Relaxed point defects in CdMg15O16 (Cmmm)

Each is one defect in a periodic cell, named by the atoms that it adds and removes. Nearby atoms may have rearranged, and its site needn't be the most stable one. Unless it was free, the lattice is the bulk crystal's, which may come from another functional.

O in place of one Mg atom (Cd4Mg59O65, charge -1, atomic moments summing to 0.9 μB), loosely relaxed in r2SCAN:
128
Lattice="0 0 -11.9852 8.4937 6.0104 -5.9926 8.4937 -6.0104 -5.9926" pbc="T T T"
O 14.759 -0.006 -20.97
O 12.73 -1.486 -19.499
Mg 10.619 1.496 -19.473
O 12.724 1.503 -19.481
O 10.596 -2.855 -18.109
Mg 8.519 -2.95 -17.954
Mg 12.681 -2.921 -18.039
O 10.609 0.017 -17.988
Mg 12.7 0.013 -17.977
O 14.743 -0.001 -17.981
O 10.629 2.955 -17.987
Mg 12.735 2.979 -17.978
O 8.287 -4.27 -16.482
O 8.482 -1.452 -16.481
Mg 10.605 -1.542 -16.481
O 12.724 -1.481 -16.483
Mg 14.814 -1.529 -16.481
O 8.479 1.465 -16.481
Mg 10.613 1.495 -16.482
O 12.728 1.499 -16.482
O 8.482 4.302 -16.481
Cd 8.583 -5.946 -15.052
Mg 4.252 -3.007 -14.982
O 6.327 -2.975 -14.969
Mg 8.519 -2.95 -15.007
Mg 4.271 -0.009 -14.993
O 6.359 0.006 -14.981
Mg 8.488 -0.002 -14.982
O 10.608 0.019 -14.976
Mg 12.699 0.013 -14.988
O 14.742 0 -14.986
Mg 8.492 2.943 -14.985
O 6.34 2.985 -14.981
O 10.628 2.956 -14.978
Mg 12.735 2.979 -14.985
Mg 12.677 -2.915 -14.923
O 10.591 -2.85 -14.85
Mg 6.348 -4.476 -13.501
O 8.492 -4.307 -13.485
O 4.279 -1.545 -13.51
Mg 6.373 -1.513 -13.494
O 8.477 -1.453 -13.47
O 12.731 -1.484 -13.464
O 4.25 1.512 -13.46
Mg 6.343 1.495 -13.477
O 8.479 1.47 -13.473
Mg 10.618 1.496 -13.491
O 12.724 1.503 -13.483
O 8.465 4.309 -13.485
Mg 10.639 4.438 -13.467
Mg 6.348 4.49 -13.506
Mg 10.606 -1.453 -13.442
Mg 2.16 1.521 -13.4
O 2.265 -0.157 -12.121
Mg 4.247 -0.112 -12.053
O 6.356 -3.002 -11.986
O 10.638 -2.985 -11.971
Mg 12.733 -3.002 -11.98
Mg 8.503 -2.94 -11.992
O 6.373 -0.013 -11.986
Mg 8.488 -0.006 -11.989
O 10.614 0.01 -11.978
Mg 12.722 0.003 -11.985
O 14.76 -0.004 -11.995
Mg 8.488 2.944 -11.994
O 6.314 2.983 -11.971
O 10.628 2.984 -11.981
Cd 0.089 0.063 -11.921
Mg 6.339 -4.478 -10.489
Mg 10.651 -4.477 -10.489
O 8.491 -4.316 -10.489
O 4.268 -1.572 -10.489
Mg 2.172 -1.492 -10.49
Mg 6.36 -1.512 -10.488
O 8.495 -1.466 -10.488
Mg 10.626 -1.502 -10.49
O 12.729 -1.501 -10.488
O 4.473 1.181 -10.498
Mg 6.463 1.497 -10.488
O 8.5 1.469 -10.489
Mg 10.624 1.497 -10.488
O 12.721 1.508 -10.489
O 3.277 1.981 -10.482
O 8.477 4.306 -10.489
Mg 10.654 4.48 -10.489
O 6.356 -3.002 -8.991
O 10.637 -2.985 -9.006
Mg 12.732 -3.003 -8.998
Mg 8.502 -2.941 -8.986
O 6.371 -0.013 -8.989
Mg 8.486 -0.005 -8.988
O 10.613 0.008 -8.999
Mg 12.72 0.003 -8.992
Mg 8.487 2.943 -8.983
O 6.312 2.982 -9.006
O 10.627 2.984 -8.997
O 2.263 -0.156 -8.855
Mg 4.244 -0.108 -8.928
Mg 2.161 1.525 -7.579
Mg 6.347 -4.476 -7.477
O 8.492 -4.306 -7.492
O 4.279 -1.544 -7.468
Mg 6.371 -1.513 -7.483
O 8.478 -1.453 -7.506
Mg 10.608 -1.456 -7.535
O 4.251 1.515 -7.52
Mg 6.344 1.497 -7.499
O 8.481 1.468 -7.503
O 8.466 4.308 -7.493
Mg 10.639 4.438 -7.511
Mg 6.349 4.49 -7.473
Mg 4.254 -3.009 -5.997
O 6.329 -2.976 -6.008
Cd 0.007 0 -6.014
O 2.245 -0.008 -5.966
Mg 4.272 -0.007 -5.987
O 6.36 0.005 -5.996
Mg 8.489 -0.002 -5.994
Mg 8.493 2.943 -5.992
O 6.341 2.986 -5.997
Mg 6.315 -4.469 -4.496
O 4.258 -1.519 -4.498
Mg 6.362 -1.507 -4.496
O 4.264 1.511 -4.496
Mg 6.362 1.5 -4.497
Mg 6.354 4.49 -4.497
Cd 0.006 0 -2.977
O 2.244 -0.008 -3.024

O in place of one Mg atom (Cd4Mg59O65, charge -3, atomic moments summing to 0.9 μB), loosely relaxed in r2SCAN:
128
Lattice="0 0 -11.9852 8.4937 6.0104 -5.9926 8.4937 -6.0104 -5.9926" pbc="T T T"
Mg 12.765 -2.982 -20.978
Mg 12.747 -0.001 -20.969
O 14.795 0 -20.966
Mg 10.647 -4.345 -19.496
O 12.751 -1.476 -19.495
Mg 10.628 1.484 -19.473
O 12.733 1.5 -19.483
O 10.621 -2.85 -18.098
Mg 8.539 -2.943 -17.956
O 10.619 0.027 -17.987
Mg 12.716 -0.006 -17.979
O 14.759 0.014 -17.972
O 10.63 2.958 -17.987
Mg 12.683 -3.03 -17.936
O 8.24 -4.224 -16.48
Mg 10.624 -1.602 -16.479
O 12.731 -1.492 -16.48
O 8.494 -1.439 -16.478
O 8.494 1.458 -16.477
Mg 10.627 1.451 -16.478
O 12.731 1.507 -16.479
O 8.471 4.266 -16.475
Mg 6.403 4.509 -16.48
Mg 10.624 4.322 -16.45
Mg 4.272 -3.006 -14.987
O 6.321 -2.962 -14.957
Mg 12.683 -3.033 -15.022
Mg 8.539 -2.945 -15.001
O 6.362 0.013 -14.98
Mg 8.487 -0.004 -14.979
O 10.62 0.022 -14.973
Mg 12.719 -0.008 -14.981
O 14.764 0.013 -14.991
Mg 8.472 2.941 -14.967
O 10.632 2.944 -14.959
O 6.359 2.995 -14.984
O 10.623 -2.861 -14.864
Mg 4.247 0.006 -14.947
Mg 6.374 -4.468 -13.505
Mg 10.656 -4.386 -13.48
O 8.471 -4.271 -13.464
O 4.274 -1.569 -13.522
Mg 6.331 -1.478 -13.472
Mg 10.63 -1.463 -13.47
O 12.753 -1.479 -13.466
O 8.477 -1.439 -13.466
Mg 6.328 1.499 -13.46
O 8.495 1.466 -13.477
Mg 10.628 1.48 -13.483
O 12.736 1.499 -13.476
O 4.276 1.576 -13.507
O 8.481 4.299 -13.477
Mg 6.372 4.493 -13.493
Mg 10.653 4.4 -13.375
O 2.23 -0.033 -12.651
Mg 4.254 -2.992 -12
O 6.343 -2.981 -11.975
O 10.638 -2.96 -11.959
Mg 12.766 -2.986 -11.987
Mg 8.473 -2.915 -11.981
O 6.374 0.004 -11.988
Mg 8.47 0.004 -11.989
O 10.623 0.006 -11.977
Mg 12.748 -0.001 -11.992
O 14.798 0.001 -11.997
Mg 8.47 2.94 -11.983
O 6.374 3.013 -11.995
O 10.636 2.957 -11.963
Cd 0.213 0.102 -11.896
Mg 4.012 0.114 -11.865
Mg 6.349 -4.469 -10.488
O 8.479 -4.296 -10.489
O 4.24 -1.545 -10.482
Mg 6.311 -1.459 -10.492
Mg 10.632 -1.493 -10.489
O 12.751 -1.485 -10.49
O 8.489 -1.447 -10.49
O 2.145 0.212 -10.547
Mg 6.378 1.497 -10.489
O 8.497 1.464 -10.487
Mg 10.629 1.489 -10.488
O 12.738 1.498 -10.488
O 4.44 1.57 -10.481
O 8.491 4.311 -10.487
Mg 6.343 4.474 -10.486
Cd 0.215 0.105 -9.09
Mg 4.08 0.096 -9.079
Mg 4.259 -2.997 -8.971
O 6.344 -2.979 -9.002
O 10.636 -2.954 -9.025
Mg 8.47 -2.91 -9
O 6.37 0.001 -8.984
Mg 8.47 0.004 -8.987
O 10.622 0.009 -8.998
Mg 8.47 2.94 -8.992
O 6.377 3.012 -8.978
O 10.634 2.953 -9.015
O 2.253 -0.061 -8.411
Mg 10.649 4.382 -7.6
Mg 6.376 -4.466 -7.471
O 8.467 -4.26 -7.515
O 4.283 -1.565 -7.452
Mg 6.339 -1.482 -7.497
Mg 10.628 -1.453 -7.506
O 8.477 -1.434 -7.509
Mg 6.338 1.502 -7.509
O 8.497 1.465 -7.496
O 4.282 1.564 -7.468
O 8.479 4.295 -7.496
Mg 6.373 4.492 -7.482
Mg 4.274 -3.006 -5.989
O 6.324 -2.963 -6.014
Cd 0.044 0.009 -6.031
Mg 4.258 0.003 -6.017
O 6.366 0.013 -5.991
Mg 8.488 -0.003 -5.992
Mg 8.476 2.942 -6.001
O 6.361 2.995 -5.99
O 2.254 -0.003 -5.858
Mg 6.327 -4.471 -4.494
Mg 2.173 -1.521 -4.502
O 4.279 -1.534 -4.497
Mg 6.365 -1.506 -4.492
Mg 2.177 1.535 -4.505
O 4.289 1.544 -4.497
Mg 6.359 1.501 -4.493
O 2.255 -0.004 -3.179
Cd 0.055 0.011 -2.952

O in place of one Cd atom (Cd3Mg60O65, charge -2), loosely relaxed in r2SCAN:
128
Lattice="0 0 -11.9852 8.4937 6.0104 -5.9926 8.4937 -6.0104 -5.9926" pbc="T T T"
O 14.739 -0.002 -20.969
O 12.709 -1.51 -19.479
Mg 14.827 -1.527 -19.494
O 12.708 1.51 -19.48
Mg 14.826 1.526 -19.496
O 10.624 -2.98 -17.979
Mg 12.716 -3.013 -17.969
O 10.609 -0.001 -17.979
Mg 12.698 0 -17.978
O 14.722 0 -17.987
Cd 16.975 -0.001 -17.977
O 10.621 2.979 -17.98
Mg 12.714 3.014 -17.97
O 8.482 -1.451 -16.475
Mg 10.604 -1.491 -16.481
O 12.706 -1.505 -16.482
Mg 14.828 -1.527 -16.463
O 8.481 1.448 -16.474
Mg 10.604 1.487 -16.482
O 12.706 1.505 -16.483
Mg 14.828 1.526 -16.463
Mg 10.567 -4.415 -16.428
O 8.487 -4.245 -16.44
O 8.485 4.241 -16.438
Mg 10.566 4.402 -16.421
O 6.332 -2.979 -14.97
O 10.635 -2.971 -14.962
Mg 8.469 -2.928 -14.974
O 6.348 -0.001 -14.969
Mg 8.479 -0.002 -14.984
O 10.607 0 -14.976
Mg 12.711 0 -14.973
O 14.731 -0.002 -15.004
Mg 8.466 2.925 -14.972
O 6.33 2.976 -14.969
O 10.634 2.966 -14.96
Mg 10.639 -4.489 -13.472
O 8.477 -4.32 -13.491
O 4.209 -1.495 -13.469
Mg 6.339 -1.504 -13.488
O 8.48 -1.463 -13.479
Mg 10.624 -1.499 -13.482
O 12.717 -1.512 -13.486
O 4.21 1.497 -13.467
Mg 6.34 1.502 -13.487
O 8.48 1.46 -13.478
Mg 10.625 1.498 -13.481
O 12.718 1.51 -13.482
O 8.476 4.318 -13.489
Mg 10.64 4.487 -13.469
O 1.452 0.018 -12.556
O 6.336 -2.99 -11.995
O 10.622 -2.991 -11.988
Mg 12.747 -2.999 -11.985
Mg 8.476 -2.948 -11.993
Mg 4.332 0 -11.97
O 6.368 -0.002 -11.989
Mg 8.483 -0.001 -11.986
O 10.608 0.001 -11.988
Mg 12.731 -0.002 -11.988
O 14.727 -0.002 -11.993
Mg 8.477 2.946 -11.992
O 6.337 2.987 -11.994
O 10.623 2.991 -11.985
O 2.457 -0.014 -11.481
Mg 10.627 -4.489 -10.501
O 8.475 -4.32 -10.498
O 4.285 -1.542 -10.45
Mg 6.344 -1.507 -10.478
O 8.479 -1.461 -10.5
Mg 10.622 -1.498 -10.495
O 12.714 -1.512 -10.491
O 4.285 1.539 -10.454
Mg 6.344 1.504 -10.478
O 8.479 1.46 -10.499
Mg 10.621 1.498 -10.492
O 12.713 1.511 -10.49
O 8.473 4.318 -10.496
Mg 10.627 4.489 -10.498
Cd 0.012 -0.002 -9.163
Mg 4.258 -3.014 -8.975
O 6.327 -2.975 -9.006
O 10.63 -2.967 -9.015
Mg 12.737 -2.997 -9
Mg 8.455 -2.914 -9.024
Mg 4.258 -0.002 -8.987
O 6.365 -0.001 -8.988
Mg 8.481 0 -8.986
O 10.609 0 -9
Mg 12.712 -0.001 -9.009
Mg 8.456 2.913 -9.022
Mg 4.257 3.01 -8.978
O 6.328 2.973 -9.007
O 10.63 2.972 -9.01
Mg 12.737 2.998 -8.998
O 2.24 -0.002 -8.866
O 8.413 -4.192 -7.583
O 8.415 4.19 -7.578
Mg 10.532 -4.408 -7.548
O 4.263 -1.517 -7.475
Mg 6.363 -1.51 -7.486
Mg 10.602 -1.491 -7.495
O 8.487 -1.44 -7.498
O 8.486 1.439 -7.496
O 4.262 1.514 -7.476
Mg 6.361 1.508 -7.488
Mg 10.601 1.491 -7.494
Mg 10.525 4.423 -7.536
Mg 6.403 -4.517 -7.442
Mg 6.404 4.513 -7.443
Mg 4.255 -3.012 -5.99
O 6.339 -2.98 -5.985
Mg 8.479 -3.016 -6.007
O 2.243 0 -5.994
Mg 4.274 -0.001 -5.99
O 6.359 0 -5.987
Mg 8.476 -0.001 -5.994
O 6.337 2.977 -5.985
Mg 8.477 3.011 -6.003
Mg 6.413 -4.528 -4.561
Mg 6.412 4.525 -4.561
O 4.257 -1.516 -4.493
Mg 6.356 -1.508 -4.496
O 4.257 1.517 -4.496
Mg 6.355 1.506 -4.496
O 2.234 0.002 -3.124
Mg 4.238 0.001 -2.994
Cd 0.002 0 -2.792

O in place of one Cd atom (Cd3Mg60O65, charge -4), loosely relaxed in r2SCAN:
128
Lattice="0 0 -11.9852 8.4937 6.0104 -5.9926 8.4937 -6.0104 -5.9926" pbc="T T T"
O 16.554 0.012 -23.226
O 14.734 0 -20.934
Mg 10.641 -1.502 -19.488
O 12.729 -1.509 -19.488
Mg 10.641 1.499 -19.489
O 12.729 1.507 -19.488
Mg 10.585 -4.516 -19.43
Mg 10.584 4.513 -19.427
O 10.671 -2.962 -18.019
Mg 12.728 -3.011 -17.987
Mg 8.494 0 -17.972
O 10.629 -0.001 -17.995
Mg 12.707 -0.002 -17.993
O 14.738 -0.002 -17.992
Mg 8.524 2.958 -17.998
O 10.671 2.957 -18.018
Mg 12.73 3.006 -17.987
Mg 6.739 -4.668 -16.733
Mg 10.475 -4.549 -16.591
Mg 10.489 4.535 -16.582
Mg 6.399 -1.534 -16.472
Mg 10.592 -1.531 -16.472
O 12.72 -1.511 -16.497
Mg 14.829 -1.522 -16.489
O 8.487 -1.359 -16.478
O 8.488 1.364 -16.478
Mg 6.397 1.537 -16.473
Mg 10.596 1.523 -16.473
O 12.722 1.507 -16.496
Mg 14.83 1.52 -16.487
O 8.643 -3.908 -16.358
O 8.642 3.92 -16.362
O 14.738 -0.002 -15.066
Mg 12.717 -3.009 -14.99
Mg 4.281 0 -14.973
O 6.365 0.001 -14.96
Mg 8.49 0 -14.992
O 10.612 0.001 -14.97
Mg 12.706 -0.002 -14.968
Mg 12.721 3.005 -14.988
O 6.353 -2.938 -14.932
Mg 8.492 -2.853 -14.884
O 10.679 -2.945 -14.921
O 6.354 2.933 -14.93
Mg 8.489 2.856 -14.891
O 10.681 2.947 -14.926
Cd 16.98 -0.001 -14.755
Mg 6.352 -4.49 -13.553
Mg 6.351 4.487 -13.555
Mg 10.65 -4.47 -13.515
O 8.502 -4.32 -13.466
O 4.269 -1.516 -13.49
Mg 6.339 -1.496 -13.478
Mg 10.636 -1.504 -13.483
O 12.674 -1.55 -13.523
Mg 14.867 -1.486 -13.473
O 4.269 1.513 -13.49
Mg 6.339 1.495 -13.477
Mg 10.636 1.504 -13.484
O 12.675 1.547 -13.521
Mg 14.872 1.478 -13.465
O 8.501 4.32 -13.468
Mg 10.65 4.47 -13.513
O 8.489 -1.446 -13.446
O 8.49 1.447 -13.448
O 14.451 -0.006 -12.235
O 6.358 -2.99 -11.979
Mg 8.491 -2.956 -11.971
O 10.618 -2.997 -11.973
Mg 12.77 -2.966 -11.977
O 2.324 -0.004 -12.032
Mg 4.269 -0.001 -11.982
O 6.371 -0.001 -11.976
Mg 8.488 0 -11.98
O 10.579 0 -11.987
Mg 12.622 -0.002 -11.977
O 6.359 2.988 -11.979
Mg 8.491 2.955 -11.974
O 10.619 2.995 -11.974
Mg 12.77 2.966 -11.977
Mg 10.651 -4.482 -10.474
O 8.494 -4.329 -10.478
O 4.273 -1.517 -10.49
Mg 6.346 -1.508 -10.483
O 8.484 -1.464 -10.486
Mg 10.619 -1.509 -10.48
O 12.652 -1.515 -10.496
O 4.275 1.512 -10.49
Mg 6.347 1.505 -10.483
O 8.485 1.463 -10.488
Mg 10.621 1.507 -10.48
O 12.657 1.513 -10.496
O 8.492 4.327 -10.479
Mg 10.651 4.481 -10.474
Cd 0.036 0.001 -9.196
Mg 12.754 -0.002 -9.058
O 6.34 -2.984 -9.006
O 10.641 -2.984 -9.005
Mg 8.493 -2.932 -9.001
O 2.269 -0.002 -8.962
Mg 4.263 0 -9.009
O 6.37 -0.002 -8.996
Mg 8.491 0 -8.978
O 10.603 -0.001 -8.996
Mg 8.493 2.93 -9
O 6.339 2.982 -9.007
O 10.642 2.982 -9.005
O 8.505 -4.219 -7.551
O 4.275 -1.506 -7.486
Mg 6.363 -1.513 -7.486
O 8.494 -1.442 -7.502
O 8.494 1.441 -7.502
O 4.274 1.504 -7.486
Mg 6.363 1.511 -7.486
O 8.503 4.217 -7.548
O 6.367 -2.992 -6.013
Mg 8.523 -2.962 -6.015
Cd 0.001 -0.001 -5.997
O 2.257 0 -5.989
Mg 4.29 0 -5.994
O 6.36 0 -6.006
O 6.367 2.99 -6.016
Mg 6.747 4.68 -4.766
O 4.274 -1.512 -4.5
O 4.274 1.512 -4.501
Mg 4.282 -3.031 -3.023
O 2.251 -0.001 -3.024
Mg 4.283 3.03 -3.023

O in place of one Cd atom (Cd3Mg60O65, charge -1, atomic moments summing to 0.9 μB), loosely relaxed in r2SCAN:
128
Lattice="0 0 -11.9852 8.4937 6.0104 -5.9926 8.4937 -6.0104 -5.9926" pbc="T T T"
O 14.736 -0.001 -20.966
O 12.709 -1.514 -19.478
Mg 14.826 -1.528 -19.493
O 12.71 1.513 -19.477
Mg 14.826 1.527 -19.493
Mg 8.485 -2.995 -17.966
O 10.624 -3.003 -17.984
Mg 12.716 -3.01 -17.975
O 10.61 -0.001 -17.979
Mg 12.699 -0.001 -17.98
O 14.725 -0.001 -17.979
Cd 16.973 -0.001 -17.988
Mg 8.485 2.991 -17.963
O 10.624 2.998 -17.983
Mg 12.717 3.008 -17.974
O 8.487 -1.453 -16.474
Mg 10.608 -1.49 -16.476
O 12.71 -1.512 -16.481
Mg 14.821 -1.529 -16.469
O 8.487 1.45 -16.474
Mg 10.608 1.486 -16.475
O 12.71 1.51 -16.48
Mg 14.822 1.528 -16.47
Mg 10.572 -4.414 -16.406
O 8.502 -4.252 -16.439
O 8.499 4.249 -16.438
Mg 10.571 4.406 -16.403
Cd 8.491 6.009 -15.141
O 6.334 -2.978 -14.97
O 10.64 -2.972 -14.96
Mg 12.746 -2.995 -14.965
Mg 8.47 -2.931 -14.97
Mg 4.261 -0.001 -14.988
O 6.353 -0.001 -14.969
Mg 8.484 -0.001 -14.981
O 10.609 -0.002 -14.975
Mg 12.707 -0.001 -14.97
O 14.733 -0.001 -14.992
Mg 8.469 2.928 -14.969
O 6.333 2.976 -14.97
O 10.64 2.969 -14.958
Mg 12.747 2.994 -14.965
Cd 16.974 0.001 -14.859
Mg 10.638 -4.484 -13.47
O 8.482 -4.322 -13.485
O 4.208 -1.493 -13.469
Mg 6.348 -1.504 -13.486
O 8.481 -1.466 -13.479
Mg 10.624 -1.499 -13.479
O 12.722 -1.512 -13.482
O 4.207 1.49 -13.469
Mg 6.348 1.503 -13.486
O 8.481 1.464 -13.478
Mg 10.624 1.496 -13.479
O 12.722 1.51 -13.482
O 8.48 4.32 -13.485
Mg 10.638 4.483 -13.469
Mg 14.875 -1.486 -13.424
Mg 14.877 1.488 -13.426
O 1.166 0.009 -12.502
O 6.336 -2.987 -11.987
O 10.626 -2.993 -11.984
Mg 12.749 -2.997 -11.983
Mg 8.482 -2.946 -11.99
Mg 4.333 -0.001 -11.985
O 6.364 0 -11.987
Mg 8.486 -0.001 -11.99
O 10.608 -0.001 -11.988
Mg 12.726 0 -11.982
O 14.73 0 -11.99
Mg 8.481 2.945 -11.989
O 6.335 2.985 -11.987
O 10.626 2.991 -11.984
Mg 12.748 2.996 -11.983
O 2.333 -0.014 -11.656
Mg 10.64 -4.484 -10.501
O 8.484 -4.322 -10.487
O 4.245 -1.51 -10.481
Mg 6.348 -1.502 -10.483
O 8.482 -1.461 -10.498
Mg 10.626 -1.495 -10.496
O 12.719 -1.511 -10.489
O 4.245 1.509 -10.482
Mg 6.35 1.502 -10.483
O 8.483 1.461 -10.498
Mg 10.626 1.494 -10.496
O 12.72 1.511 -10.489
O 8.482 4.323 -10.485
Mg 10.64 4.483 -10.501
O 6.341 -2.983 -8.999
O 10.629 -2.975 -9.011
Mg 12.745 -2.991 -9.005
Mg 8.47 -2.909 -9.024
Mg 4.263 -0.001 -8.982
O 6.363 0 -8.995
Mg 8.484 0 -8.988
O 10.608 0 -8.996
Mg 12.711 -0.001 -9.006
Mg 8.472 2.909 -9.023
O 6.343 2.983 -8.997
O 10.629 2.975 -9.01
Mg 12.745 2.99 -9.004
O 2.24 -0.001 -8.915
Mg 10.572 -4.413 -7.564
Mg 10.575 4.414 -7.559
O 8.452 -4.225 -7.549
O 4.26 -1.514 -7.484
Mg 6.362 -1.507 -7.487
O 8.488 -1.455 -7.496
Mg 10.608 -1.489 -7.494
O 4.26 1.513 -7.484
Mg 6.362 1.506 -7.487
O 8.489 1.457 -7.495
Mg 10.609 1.488 -7.494
O 8.454 4.228 -7.544
O 6.348 -2.982 -5.99
O 2.244 0 -5.984
Mg 4.281 -0.001 -5.992
O 6.364 0 -5.991
Mg 8.48 -0.001 -5.989
O 6.349 2.982 -5.99
Mg 6.417 -4.525 -4.556
Mg 6.416 4.525 -4.556
O 4.257 -1.514 -4.494
Mg 6.36 -1.506 -4.495
O 4.257 1.512 -4.494
Mg 6.36 1.505 -4.495
O 2.242 -0.001 -3.046

O in place of one Cd atom (Cd3Mg60O65, charge -3, atomic moments summing to 0.9 μB), loosely relaxed in r2SCAN:
128
Lattice="0 0 -11.9852 8.4937 6.0104 -5.9926 8.4937 -6.0104 -5.9926" pbc="T T T"
O 16.916 -0.016 -23.045
O 14.744 -0.001 -20.975
O 12.73 -1.504 -19.489
O 12.73 1.503 -19.489
Mg 10.594 -4.515 -19.442
Mg 10.593 4.514 -19.442
O 10.647 -2.971 -18.01
O 10.626 -0.001 -17.998
Mg 12.703 -0.001 -17.99
O 14.74 0 -18.001
O 10.647 2.97 -18.012
Mg 6.623 -4.619 -16.641
Mg 10.42 -4.584 -16.61
Mg 6.627 4.619 -16.642
Mg 10.413 4.587 -16.613
Mg 6.386 -1.526 -16.48
Mg 10.605 -1.521 -16.484
O 12.72 -1.511 -16.496
O 8.495 -1.386 -16.484
O 8.495 1.38 -16.484
Mg 6.387 1.525 -16.48
Mg 10.604 1.521 -16.483
O 12.72 1.51 -16.496
O 8.516 -3.985 -16.423
O 8.516 3.972 -16.422
O 10.646 -2.96 -14.951
Mg 12.716 -3.017 -15.002
Mg 4.281 0 -14.98
O 6.368 -0.001 -14.972
Mg 8.493 -0.002 -14.995
O 10.618 -0.001 -14.975
Mg 12.706 -0.001 -14.983
O 14.738 -0.001 -15.036
Mg 12.715 3.016 -15.002
O 6.349 -2.957 -14.949
Mg 8.493 -2.868 -14.928
Mg 8.493 2.864 -14.924
O 6.349 2.956 -14.948
O 10.645 2.958 -14.95
Mg 6.328 -4.467 -13.522
Mg 10.665 -4.463 -13.511
O 8.498 -4.302 -13.458
O 4.274 -1.52 -13.503
Mg 6.346 -1.498 -13.484
O 8.495 -1.452 -13.462
Mg 10.64 -1.499 -13.486
O 12.707 -1.524 -13.51
O 8.495 1.45 -13.461
O 4.275 1.519 -13.503
Mg 6.346 1.497 -13.484
Mg 10.641 1.497 -13.486
O 12.708 1.524 -13.51
O 8.495 4.302 -13.459
Mg 6.328 4.467 -13.522
Mg 10.664 4.462 -13.512
O 2.344 0.001 -12.072
O 14.615 0.002 -12.108
Mg 4.224 -2.987 -11.991
O 6.356 -2.992 -11.982
O 10.63 -2.992 -11.981
Mg 12.768 -2.98 -11.985
Mg 8.494 -2.942 -11.97
Mg 4.282 0 -11.988
O 6.378 -0.001 -11.986
Mg 8.493 -0.001 -11.985
O 10.604 -0.001 -11.99
Mg 12.693 -0.001 -11.99
Mg 8.493 2.941 -11.971
Mg 4.225 2.986 -11.991
O 6.356 2.991 -11.982
O 10.63 2.992 -11.981
Mg 12.768 2.979 -11.986
Mg 6.333 -4.48 -10.485
O 8.496 -4.322 -10.476
O 4.275 -1.513 -10.498
Mg 6.35 -1.502 -10.488
O 8.494 -1.464 -10.49
Mg 10.637 -1.502 -10.488
O 12.703 -1.511 -10.501
O 4.275 1.513 -10.498
Mg 6.35 1.502 -10.488
O 8.494 1.463 -10.49
Mg 10.637 1.501 -10.488
O 12.703 1.511 -10.501
O 8.493 4.321 -10.476
Mg 6.333 4.479 -10.485
Mg 10.656 4.479 -10.479
O 6.342 -2.984 -9.007
O 10.644 -2.984 -9.007
Mg 8.494 -2.937 -8.995
Cd 0.01 0.002 -8.95
O 2.246 -0.001 -8.985
Mg 4.252 -0.001 -9.034
O 6.368 0 -9
Mg 8.492 -0.001 -8.987
O 10.614 -0.001 -9
Mg 12.738 -0.001 -9.045
Mg 8.493 2.935 -8.996
O 6.342 2.983 -9.008
O 10.644 2.983 -9.007
Cd 8.492 6.01 -8.786
Mg 6.387 -4.513 -7.468
O 8.495 -4.242 -7.528
O 4.263 -1.504 -7.499
Mg 6.353 -1.504 -7.502
Mg 10.639 -1.503 -7.506
O 8.495 -1.445 -7.507
O 8.495 1.444 -7.507
O 4.263 1.504 -7.498
Mg 6.354 1.504 -7.502
Mg 10.64 1.502 -7.506
O 8.493 4.24 -7.529
Mg 6.387 4.514 -7.468
O 6.35 -2.978 -6.022
Mg 8.5 -2.935 -6.034
Cd 0 -0.001 -5.951
O 2.248 0 -6.008
Mg 4.286 0 -5.998
O 6.361 0 -6.01
Mg 8.493 -0.002 -5.995
Mg 8.499 2.931 -6.037
O 6.35 2.978 -6.023
O 4.27 -1.513 -4.507
Mg 2.163 1.531 -4.486
O 4.271 1.512 -4.507
Mg 4.275 -3.021 -3.02
O 2.249 0 -3.038
Mg 4.275 3.02 -3.02
